Relaxed structures from a DFT study of an O vacancy near the interface of amorphous Al2O3 on amorphous InGaZnO4

They can include metastable forms and reference structures, such as a clean host or a free molecule. Learned potentials proposed many of the starting structures, and made any amorphous part.

A periodic cell (Al52Ga20In20O157Zn20, charge +2), relaxed in r2SCAN:
269
Lattice="11 0 0 0 11 0 0 0 25.6374" pbc="T T T"
O 0.152 9.838 0.167
Ga 8.385 3.932 0.294
O 7.622 9.56 0.323
In 2.626 3.968 0.519
Zn 6.866 0.318 0.641
Zn 3.61 0.545 0.72
O 5.784 7.219 0.657
O 1.42 7.772 0.852
In 3.697 7.6 0.993
Ga 5.7 5.325 1.118
O 9.129 5.481 1.058
O 5.801 3.274 1.196
In 9.384 9.274 1.25
O 3.841 5.482 1.288
In 0.151 6.139 1.322
O 3.315 9.761 1.546
O 3.038 2.193 1.631
O 9.089 2.793 1.564
Zn 0.003 2.857 1.63
O 0.353 0.904 1.694
Zn 1.448 9.662 1.822
O 5.599 0.356 2.163
O 1.013 4.378 2.205
O 9.752 7.617 2.476
Ga 5.823 2.123 2.577
O 8.846 10.651 2.705
O 6.44 5.593 2.874
Zn 8.481 5.844 2.905
O 4.406 7.762 3.055
Ga 10.466 0.353 3.215
Ga 2.919 2.024 3.445
In 4.393 9.924 3.416
Zn 8.845 2.888 3.498
O 1.114 6.697 3.49
O 0.472 9.732 3.499
O 7.178 2 3.818
O 4.642 2.707 3.902
Zn 5.048 4.735 4.032
Ga 1.397 4.835 3.985
Ga 10.825 7.965 3.967
O 2.964 0.325 4.083
O 9.312 4.599 4.2
Zn 2.958 7.129 4.2
In 6.131 7.414 4.297
O 10.129 1.612 4.447
O 1.744 2.98 4.429
O 6.177 9.497 4.393
In 7.616 10.985 4.464
O 3.235 5.222 4.556
O 8.029 6.996 4.997
Zn 1.717 10.157 5.029
O 3.053 8.794 5.13
Ga 5.747 2.411 5.532
O 6.221 4.213 5.53
Zn 0.125 2.816 5.676
O 10.778 8.065 5.745
O 0.827 4.866 5.833
O 8.995 10.184 5.814
In 8.289 5.051 5.931
O 6.71 0.983 6.122
O 5.168 6.81 6.097
In 2.785 3.995 6.344
O 4.144 2.284 6.562
Zn 0.339 6.47 6.749
In 8.788 8.256 6.686
O 1.028 10.686 6.765
In 3.989 8.26 6.942
Zn 2.775 0.875 7.102
O 9.742 2.533 7.141
In 9.979 0.415 7.166
O 1.493 2.504 7.189
Zn 5.667 5.366 7.382
O 9.455 6.274 7.374
O 4.234 10.356 7.357
O 1.865 7.55 7.588
O 7.462 4.453 7.771
O 7.042 8.798 7.802
Ga 0.95 9.154 7.834
In 6.395 10.831 7.817
O 3.99 4.491 7.986
O 10.212 8.929 8.432
O 8.375 0.373 8.542
In 8.038 2.576 8.538
Ga 4.363 2.703 8.523
O 6.031 1.903 8.673
In 0.239 3.07 8.792
Zn 8.543 5.549 9.009
O 3.304 1.149 9.093
O 4.239 8.272 9.07
O 10.881 0.998 9.3
O 5.946 6.058 9.294
O 1.985 9.69 9.339
Ga 3.884 10.167 9.257
O 9.453 3.865 9.641
Zn 2.282 7.532 9.575
In 6.333 8.114 9.652
Zn 1.597 0.487 9.972
O 1.665 3.906 10.011
Ga 10.009 7.96 10.043
O 5.643 10.413 9.954
O 8.335 7.107 10.197
O 4.507 3.385 10.375
Ga 4.698 5.252 10.355
O 0.485 6.944 10.375
In 9.318 0.245 10.52
Zn 5.97 1.446 10.602
O 7.905 1.798 10.707
O 3.191 6.355 10.787
Ga 2.84 2.978 11.168
O 9.767 9.369 11.266
O 2.086 1.366 11.581
In 1.227 5.351 11.616
In 9.148 3.118 11.688
O 3.417 9.316 11.805
Zn 7.48 6.369 11.949
O 5.404 5.888 12.038
Ga 4.223 7.474 11.987
O 5.925 8.415 11.979
Zn 5.082 10.302 12.248
O 5.154 1.221 12.304
O 10.96 3.719 12.284
O 10.072 1.044 12.468
O 8.061 4.659 12.464
O 2.809 4.154 12.553
Ga 0.885 1.233 12.933
Ga 9.807 8.879 13.05
O 8.304 7.739 13.238
Ga 2.295 9.107 13.276
Zn 4.337 4.82 13.415
O 0.55 8.254 13.407
O 3.22 7.347 13.51
Ga 5.921 2.008 13.734
O 0.691 5.592 13.689
O 7.788 2.196 13.791
Ga 6.689 8.432 13.795
O 1.484 10.732 13.831
O 5.855 3.814 14.061
Al 0.064 3.999 14.082
Al 7.714 4.077 14.089
O 6.276 10.19 14.061
O 0.813 2.385 14.321
O 9.486 9.974 14.486
In 9.315 1.087 14.733
Al 0.667 6.988 14.663
O 9.417 3.868 14.83
O 7.415 5.569 15.087
O 3.052 9.224 15.12
O 5.688 7.591 15.225
O 4.075 5.662 15.321
Al 3.622 7.491 15.306
O 5.335 1.433 15.44
O 10.193 7.256 15.576
Al 1.853 10.433 15.573
Al 6.221 10.918 15.668
O 3.031 3.328 15.807
Al 5.767 5.661 15.839
O 1.953 6.772 15.829
O 0.652 4.222 16.025
Al 2.428 4.99 16.042
Al 8.647 6.479 16.016
Al 9.763 9.004 15.958
Al 1.344 2.464 16.068
O 7.874 0.281 16.219
O 2.175 0.946 16.318
O 8.148 8.241 16.282
O 0.38 9.694 16.344
O 10.462 1.867 16.454
Al 4.551 2.722 16.456
Al 9.78 3.579 16.645
O 5.673 4.092 16.83
O 5.538 9.743 16.79
Al 6.496 8.187 16.909
O 8.051 2.863 17.182
O 8.93 5.167 17.201
O 3.921 7.643 17.265
O 6.611 6.383 17.39
Al 7.241 4.366 17.622
Al 7.933 1.215 17.718
Al 4.121 9.311 17.726
O 2.652 10.134 17.747
O 2.478 5.151 17.822
O 4.184 1.898 17.981
O 1.487 2.546 18.073
Al 0.886 9.596 18.055
Al 2.555 0.999 18.171
Al 2.574 6.86 18.168
O 6.461 0.664 18.545
O 10.302 3.52 18.488
O 1.256 7.949 18.514
O 10.122 9.13 18.598
Al 10.859 1.808 18.718
Al 1.14 4.276 18.661
O 6.818 8.531 18.685
O 9.286 0.874 18.802
O 0.817 0.195 18.867
O 0.137 5.738 18.986
Al 9.445 5.023 19.206
Al 7.214 6.817 19.155
Al 10.613 7.446 19.237
O 8.933 6.794 19.266
O 7.439 4.724 19.353
Al 5.017 1.507 19.51
O 4.632 9.321 19.482
Al 6.413 10.13 19.495
Al 9.469 10.353 19.69
O 3.298 6.752 19.835
O 3.229 0.779 19.981
O 5.861 6.402 20.23
O 1.871 4.224 20.358
Al 4.692 7.69 20.357
O 0.45 1.922 20.5
O 5.913 2.784 20.477
O 7.905 10.223 20.454
Al 1.062 0.196 20.729
O 5.55 0.247 20.796
Al 6.107 4.644 20.774
O 9.746 4.659 20.94
O 2.072 9.618 20.915
Al 2.89 5.505 21.012
O 10.843 7.515 21.018
Al 3.815 10.306 21.022
O 10.454 10.411 21.12
Al 1.299 3.015 21.526
O 4.328 4.63 21.613
Al 1.319 8.209 21.732
Al 6.596 1.688 21.822
Al 10.982 5.782 21.784
O 4.29 8.557 21.819
O 7.394 8.021 21.882
O 1.788 6.455 22.039
Al 7.747 9.704 22.129
O 8.253 2.4 22.276
O 7.132 4.904 22.298
Al 8.808 4.242 22.384
O 1.066 0.462 22.542
O 2.685 2.49 22.573
O 0.505 4.109 22.659
O 3.897 10.959 22.793
O 6.964 0.144 22.904
Al 4.145 3.428 22.923
Al 8.719 7.528 22.945
Al 10.62 10.349 22.935
O 9.672 6.045 22.991
O 5.614 2.455 23.115
O 9.159 9.288 23.158
O 0.753 8.895 23.306
Al 2.51 0.867 23.357
Al 4.406 8.027 23.49
O 5.017 6.442 23.62
Al 5.39 10.88 23.739
Al 6.582 5.804 23.755
Al 8.729 1.831 23.906
O 10.045 0.669 24.196
O 9.354 3.62 24.204
O 5.593 9.181 24.218
O 7.68 7.108 24.346
Al 0.154 3.972 24.356
O 3.087 8.278 24.616
O 4.09 3.55 24.689
Al 1.413 8.718 24.921
O 2.111 0.358 24.989
Al 5.741 2.712 25.027
O 6.738 4.622 25.123
O 5.17 0.879 25.177
O 7.497 1.971 25.172
O 0.671 2.587 25.324
O 1.012 5.187 25.262
Al 6.704 8.253 25.25
Al 0.423 0.767 25.495

A periodic cell (Al52Ga20In20O157Zn20, charge +1, net moment 1 μB), relaxed in r2SCAN:
269
Lattice="11 0 0 0 11 0 0 0 25.6374" pbc="T T T"
O 7.749 9.506 0.149
O 0.205 9.809 0.113
Ga 8.507 3.9 0.17
In 2.689 3.972 0.496
O 5.96 7.194 0.528
Zn 3.585 0.537 0.744
Zn 6.943 0.191 0.752
O 9.236 5.485 0.938
O 1.474 7.771 0.911
In 3.815 7.596 1.038
Ga 5.815 5.304 1.058
O 5.83 3.227 1.153
O 3.961 5.483 1.242
In 9.443 9.208 1.243
In 0.232 6.128 1.307
O 9.093 2.817 1.528
Zn 0.02 2.905 1.496
O 0.333 0.927 1.593
O 3.049 2.202 1.617
O 3.35 9.758 1.567
Zn 1.468 9.678 1.81
O 5.656 0.335 2.197
O 1.048 4.37 2.203
O 9.736 7.567 2.519
Ga 5.873 2.12 2.564
O 8.797 10.678 2.59
O 6.515 5.579 2.824
Zn 8.543 5.811 2.794
Ga 10.435 0.385 3.107
O 4.483 7.753 3.055
Ga 2.939 2.042 3.435
Zn 8.882 2.917 3.461
O 1.145 6.708 3.501
O 0.43 9.75 3.454
In 4.406 9.928 3.458
O 7.218 2.025 3.81
O 4.673 2.711 3.872
Ga 1.409 4.841 3.977
Zn 5.086 4.75 3.978
Ga 10.832 7.957 3.977
O 2.96 0.34 4.069
O 9.349 4.628 4.163
Zn 2.995 7.129 4.189
In 6.194 7.418 4.315
In 7.636 0 4.441
O 10.139 1.605 4.393
O 1.771 2.988 4.431
O 6.196 9.505 4.425
O 3.267 5.22 4.524
Zn 1.686 10.163 4.983
O 8.056 7.017 5.067
O 3.062 8.816 5.089
Ga 5.765 2.434 5.515
O 6.235 4.237 5.505
Zn 0.143 2.806 5.639
O 0.85 4.874 5.825
O 10.823 8.094 5.76
O 9.005 10.183 5.788
In 8.329 5.056 5.91
O 6.727 1.003 6.106
O 5.167 6.82 6.087
In 2.806 4.007 6.326
O 4.158 2.295 6.544
Zn 0.363 6.472 6.746
In 8.81 8.266 6.701
O 1.041 10.695 6.741
In 3.982 8.265 6.924
In 9.988 0.43 7.122
Zn 2.779 0.882 7.067
O 9.752 2.55 7.103
O 1.507 2.511 7.17
O 4.243 10.362 7.336
Zn 5.681 5.369 7.356
O 9.495 6.272 7.385
O 1.888 7.557 7.579
O 7.477 4.461 7.749
O 7.058 8.815 7.814
Ga 0.949 9.156 7.801
In 6.397 10.838 7.791
O 4.002 4.494 7.989
O 10.218 8.935 8.434
O 8.381 0.387 8.504
In 8.039 2.58 8.503
Ga 4.355 2.702 8.514
O 6.026 1.91 8.656
In 0.246 3.072 8.759
Zn 8.56 5.548 8.993
O 3.296 1.152 9.076
O 4.241 8.28 9.064
Ga 3.879 10.176 9.229
O 10.88 1.01 9.29
O 5.948 6.052 9.283
O 1.983 9.695 9.319
O 9.463 3.861 9.629
Zn 2.282 7.545 9.57
In 6.332 8.106 9.637
Zn 1.593 0.491 9.961
O 1.672 3.881 10.009
Ga 10.009 7.949 10.031
O 5.624 10.427 9.96
O 8.336 7.092 10.202
Ga 4.69 5.247 10.328
O 4.495 3.379 10.383
O 0.483 6.926 10.354
In 9.307 0.235 10.479
Zn 5.963 1.455 10.58
O 7.896 1.795 10.681
O 3.182 6.342 10.774
Ga 2.838 2.961 11.19
O 9.749 9.364 11.246
O 2.082 1.342 11.596
In 1.196 5.313 11.575
In 9.15 3.101 11.656
O 3.389 9.303 11.8
Zn 7.483 6.361 11.945
O 5.398 5.881 12.027
Ga 4.205 7.467 11.97
O 5.903 8.415 11.972
Zn 5.065 10.297 12.175
O 5.103 1.215 12.267
O 10.995 3.588 12.27
O 10.036 0.999 12.469
O 8.084 4.648 12.459
O 2.771 4.144 12.582
Ga 0.848 1.211 12.922
Ga 9.787 8.915 13.034
O 8.287 7.766 13.244
Ga 2.284 9.115 13.279
Zn 4.307 4.853 13.411
O 0.536 8.265 13.356
O 3.229 7.331 13.507
O 0.512 5.579 13.586
Ga 5.874 1.989 13.694
O 7.73 2.167 13.754
Ga 6.652 8.438 13.776
O 1.451 10.722 13.86
O 5.812 3.799 14.039
Al 0.039 3.947 14.06
Al 7.678 4.042 14.06
O 6.257 10.194 14.057
O 0.734 2.308 14.366
O 9.513 10.002 14.5
Al 0.628 6.964 14.563
In 9.29 1.131 14.73
O 9.384 3.728 14.816
O 7.399 5.567 15.025
O 3.021 9.215 15.116
O 5.692 7.594 15.238
Al 3.576 7.489 15.318
O 5.3 1.426 15.403
O 4.062 5.67 15.372
O 10.172 7.252 15.496
Al 1.82 10.406 15.606
O 1.903 6.753 15.717
Al 6.189 10.914 15.661
O 3.006 3.362 15.842
Al 5.769 5.672 15.824
Al 8.636 6.483 15.946
Al 9.777 8.979 15.924
O 0.621 4.228 15.955
Al 1.345 2.471 16.084
Al 2.37 5.026 16.074
O 7.842 0.302 16.216
O 2.163 0.932 16.328
O 8.166 8.238 16.31
Al 4.562 2.744 16.403
O 0.372 9.63 16.434
O 10.508 1.894 16.592
Al 9.797 3.604 16.65
O 5.716 4.08 16.795
O 5.516 9.739 16.799
Al 6.5 8.204 16.907
O 8.921 5.158 17.091
O 8.083 2.82 17.238
O 3.86 7.665 17.278
O 6.599 6.37 17.374
Al 7.292 4.341 17.584
Al 7.901 1.163 17.759
Al 4.148 9.307 17.818
O 2.652 10.104 17.787
O 4.237 1.886 17.909
O 2.296 5.255 17.855
Al 2.576 1.01 18.144
O 1.519 2.581 18.07
Al 0.896 9.53 18.155
Al 2.663 6.89 18.348
O 10.348 3.628 18.538
O 6.48 0.542 18.638
Al 10.868 1.817 18.604
O 1.248 7.871 18.741
O 6.785 8.484 18.697
O 9.297 0.889 18.807
Al 1.171 4.258 18.826
O 10.161 9.089 18.773
O 0.824 0.205 18.857
Al 7.215 6.757 19.085
O 8.953 6.713 19.216
O 7.489 4.675 19.326
Al 5.081 1.504 19.429
Al 9.419 4.957 19.445
Al 10.564 7.443 19.526
O 0.193 5.665 19.646
O 4.585 9.35 19.603
Al 6.42 9.967 19.747
Al 9.501 10.402 19.722
O 3.299 0.875 19.911
O 3.59 6.715 19.85
O 2.162 4.1 20.329
O 5.935 2.794 20.42
O 6.043 6.374 20.36
O 0.497 1.975 20.462
O 7.995 10.256 20.531
Al 1.033 0.248 20.719
Al 4.932 7.757 20.651
Al 6.146 4.609 20.775
O 5.556 0.336 20.875
O 2.111 9.74 20.876
Al 3.808 10.475 20.939
Al 3.022 5.493 20.986
O 10.495 10.447 21.123
O 9.577 4.629 21.196
O 10.356 7.41 21.348
O 6.268 8.773 21.396
Al 1.471 2.959 21.505
Al 6.526 1.644 21.738
O 4.421 4.622 21.669
Al 0.077 5.688 21.738
O 1.778 6.483 21.805
Al 1.936 8.27 21.898
O 3.769 8.208 21.994
Al 7.617 9.611 22.123
O 8.222 2.116 22.215
O 7.14 4.692 22.31
Al 8.688 3.816 22.421
O 1.097 0.481 22.543
O 2.828 2.399 22.538
O 0.707 4.098 22.56
O 3.911 10.844 22.779
Al 4.226 3.391 22.936
Al 10.675 10.292 22.881
Al 9.482 7.432 22.967
O 9.123 9.184 22.976
O 7.069 0.082 23.057
O 5.643 2.337 23.112
O 0.867 8.86 23.282
Al 2.557 0.834 23.359
O 10.399 6.04 23.459
O 5.185 6.406 23.59
Al 4.428 7.918 23.589
Al 6.733 5.724 23.692
Al 8.42 1.246 23.795
Al 5.394 10.811 23.759
O 7.841 7.141 23.868
O 9.991 0.503 24.127
O 9.332 3.7 24.087
O 5.656 9.1 24.136
Al 0.106 4.281 24.216
O 4.175 3.508 24.686
O 3.128 8.227 24.695
O 2.118 0.437 24.989
Al 1.434 8.658 24.969
Al 5.754 2.578 25.056
O 6.859 4.645 25.124
Al 6.882 8.171 25.054
O 5.15 0.785 25.192
O 7.496 1.838 25.163
O 0.542 2.681 25.188
O 1.204 5.198 25.273
Al 0.395 0.851 25.394

A periodic cell (Al52Ga20In20O157Zn20, charge +2), relaxed in r2SCAN:
269
Lattice="11 0 0 0 11 0 0 0 25.6374" pbc="T T T"
Ga 8.432 3.761 0.207
O 7.589 9.5 0.222
O 0.598 7.627 0.436
O 10.838 10.158 0.38
In 2.71 3.891 0.557
O 5.955 7.098 0.61
Zn 6.81 0.183 0.737
Zn 3.593 0.406 0.741
In 3.931 7.506 1.028
Ga 5.817 5.202 1.088
O 9.04 5.325 1.131
O 5.877 3.177 1.171
Zn 1.356 9.334 1.159
O 3.947 5.403 1.312
In 9.306 9.147 1.275
O 9.083 2.666 1.549
In 10.924 6.064 1.535
O 3.214 9.511 1.459
O 3.194 2.143 1.631
Zn 10.952 2.937 1.683
O 0.535 1.116 1.846
O 5.405 0.258 2.118
O 1.077 4.403 2.143
Ga 5.654 2.04 2.549
O 9.555 7.534 2.621
O 8.793 10.647 2.647
O 6.418 5.519 2.893
Zn 8.394 5.726 3.005
Ga 10.49 0.289 3.098
O 4.431 7.684 3.081
O 0.448 9.646 3.347
Ga 2.814 1.944 3.407
O 1.065 6.695 3.429
In 4.286 9.829 3.437
Zn 8.759 2.729 3.473
O 7.063 1.888 3.741
O 4.555 2.664 3.91
Zn 5.04 4.669 4.026
Ga 1.411 4.823 3.958
Ga 10.778 7.993 3.964
O 2.925 0.277 4.097
O 9.297 4.421 4.22
Zn 2.935 7.083 4.197
O 6.133 9.444 4.349
O 1.654 2.954 4.351
In 6.137 7.364 4.354
In 7.601 10.908 4.423
O 10.055 1.419 4.496
O 3.22 5.184 4.529
Zn 1.603 10.083 4.916
O 7.995 6.856 5.073
O 3.001 8.755 5.094
Ga 5.7 2.335 5.501
O 6.209 4.129 5.534
Zn 0.044 2.83 5.578
O 10.772 8.028 5.748
O 0.828 4.862 5.788
O 8.927 10.064 5.788
In 8.308 4.909 5.977
O 6.699 0.927 6.082
O 5.101 6.766 6.103
In 2.756 3.94 6.316
O 4.099 2.224 6.539
In 8.783 8.169 6.716
O 0.981 10.648 6.688
Zn 0.345 6.441 6.753
In 9.929 0.459 6.946
In 3.923 8.223 6.937
Zn 2.722 0.821 7.044
O 1.431 2.471 7.116
O 9.676 2.589 7.065
O 4.212 10.311 7.325
Zn 5.636 5.324 7.376
O 9.478 6.182 7.388
O 1.84 7.545 7.584
O 7.42 4.427 7.813
O 7.028 8.747 7.803
Ga 0.895 9.151 7.81
In 6.387 10.78 7.777
O 3.955 4.438 7.954
O 8.389 0.365 8.43
O 10.177 8.857 8.429
In 8.013 2.539 8.526
Ga 4.333 2.659 8.498
O 6 1.858 8.634
In 0.22 3.045 8.739
O 3.272 1.114 9.05
Zn 8.548 5.498 9.029
O 4.2 8.251 9.07
O 10.884 0.983 9.21
Ga 3.854 10.147 9.225
O 5.895 6.037 9.282
O 1.945 9.681 9.31
O 9.456 3.813 9.645
Zn 2.255 7.525 9.58
In 6.3 8.078 9.64
Zn 1.574 0.489 9.949
O 5.626 10.379 9.922
O 1.646 3.86 9.997
Ga 9.987 7.907 10.041
O 8.309 7.058 10.203
In 9.33 0.199 10.396
O 4.485 3.361 10.36
Ga 4.679 5.227 10.365
O 0.464 6.891 10.352
Zn 5.962 1.398 10.556
O 7.893 1.744 10.647
O 3.169 6.327 10.79
Ga 2.833 2.96 11.173
O 9.727 9.342 11.221
O 2.092 1.342 11.575
In 1.184 5.29 11.575
In 9.14 3.032 11.686
O 3.409 9.308 11.768
O 5.398 5.87 12.042
Zn 7.499 6.359 11.97
Ga 4.209 7.458 11.973
O 5.914 8.405 11.987
Zn 5.08 10.283 12.198
O 10.06 0.978 12.345
O 5.152 1.196 12.264
O 10.993 3.569 12.298
O 8.118 4.644 12.457
O 2.781 4.129 12.579
Ga 0.832 1.238 12.879
Ga 9.805 8.95 13.021
O 8.314 7.782 13.254
O 0.556 8.294 13.332
Ga 2.302 9.142 13.252
Zn 4.324 4.819 13.432
O 3.233 7.361 13.505
O 0.512 5.596 13.577
Ga 5.947 1.975 13.678
O 7.813 2.183 13.728
Ga 6.682 8.455 13.788
O 1.482 10.759 13.815
O 5.853 3.782 14.031
Al 0.025 3.97 14.077
Al 7.7 4.073 14.069
O 6.298 10.214 14.068
O 0.596 2.249 14.393
Al 0.668 6.992 14.539
O 9.543 10.051 14.482
In 9.364 1.179 14.774
O 9.383 3.794 14.862
O 7.412 5.608 15.025
O 3.05 9.253 15.093
Al 3.604 7.527 15.309
O 5.726 7.629 15.257
O 5.359 1.454 15.399
O 4.098 5.7 15.357
O 10.216 7.297 15.477
Al 1.854 10.457 15.556
O 1.937 6.775 15.708
Al 6.243 10.945 15.672
O 3.038 3.382 15.802
Al 5.797 5.736 15.85
O 0.662 4.252 15.921
Al 8.677 6.525 15.911
Al 9.82 9.024 15.904
Al 1.353 2.503 16.083
Al 2.406 5.046 16.058
O 7.891 0.366 16.23
O 2.184 0.973 16.303
O 8.21 8.276 16.307
Al 4.609 2.786 16.38
O 0.412 9.693 16.397
O 10.518 1.962 16.65
Al 9.8 3.67 16.691
O 5.747 4.138 16.807
O 5.571 9.776 16.814
Al 6.553 8.246 16.933
O 8.958 5.247 17.11
O 8.102 2.897 17.286
O 3.917 7.705 17.266
O 6.644 6.414 17.413
Al 7.321 4.433 17.615
Al 7.93 1.226 17.78
O 2.345 5.268 17.849
Al 4.197 9.347 17.826
O 2.714 10.161 17.781
O 4.276 1.928 17.891
O 1.559 2.636 18.048
Al 2.615 1.06 18.118
Al 0.956 9.602 18.11
Al 2.721 6.91 18.309
Al 10.888 1.872 18.595
O 10.378 3.703 18.569
O 1.301 7.904 18.607
O 6.515 0.582 18.655
O 6.845 8.54 18.719
O 0.874 0.279 18.803
O 9.318 0.938 18.832
Al 1.226 4.273 18.841
O 10.233 9.162 18.754
Al 7.279 6.827 19.133
O 9.034 6.803 19.338
Al 5.118 1.561 19.42
O 7.567 4.765 19.366
Al 10.689 7.501 19.413
Al 9.475 5.031 19.518
O 4.624 9.4 19.619
O 0.277 5.699 19.675
Al 9.531 10.444 19.734
Al 6.451 10.019 19.775
O 3.324 0.946 19.914
O 3.582 6.775 19.857
O 0.532 2.051 20.414
O 5.999 2.857 20.387
O 2.183 4.126 20.371
O 6.057 6.441 20.367
Al 1.104 0.325 20.646
O 8.037 10.225 20.559
Al 4.929 7.814 20.699
Al 6.203 4.675 20.794
O 2.139 9.801 20.8
O 5.591 0.406 20.894
Al 3.827 10.536 20.944
Al 3.109 5.497 20.972
O 10.549 10.591 21.108
O 10.902 7.636 21.195
O 9.638 4.803 21.31
Al 1.516 2.938 21.534
O 6.235 8.831 21.465
O 4.49 4.624 21.623
Al 6.521 1.743 21.733
Al 0.243 5.69 21.713
Al 1.847 8.303 21.755
O 1.942 6.417 21.951
O 3.714 8.249 22.021
Al 7.659 9.559 22.152
O 8.227 2.15 22.273
O 7.188 4.732 22.325
O 1.195 0.655 22.471
Al 8.726 3.87 22.473
O 2.878 2.49 22.607
O 0.683 4.063 22.597
Al 10.29 7.983 22.832
O 3.911 10.891 22.776
O 9.21 9.315 22.94
Al 10.787 10.549 22.872
Al 4.274 3.489 22.971
O 5.681 2.427 23.121
O 0.793 8.96 23.156
O 7.061 10.982 23.154
Al 2.602 0.901 23.42
O 5.153 6.295 23.548
O 10.828 6.466 23.485
Al 4.263 7.732 23.61
Al 6.772 5.778 23.718
Al 8.385 1.163 23.793
Al 5.357 10.697 23.774
O 7.721 7.225 23.988
O 10.047 0.673 24.086
O 9.406 3.894 24.142
Al 0.198 3.991 24.278
O 5.348 9.005 24.321
Al 1.249 6.865 24.603
O 4.178 3.523 24.727
O 2.911 7.504 24.717
O 2.099 0.484 25.035
Al 5.776 2.608 25.029
O 7.528 1.887 25.15
O 6.826 4.583 25.11
Al 6.759 8.15 25.102
O 5.168 0.782 25.152
O 1.254 5.152 25.155
O 0.604 2.659 25.352
Al 0.398 0.841 25.611
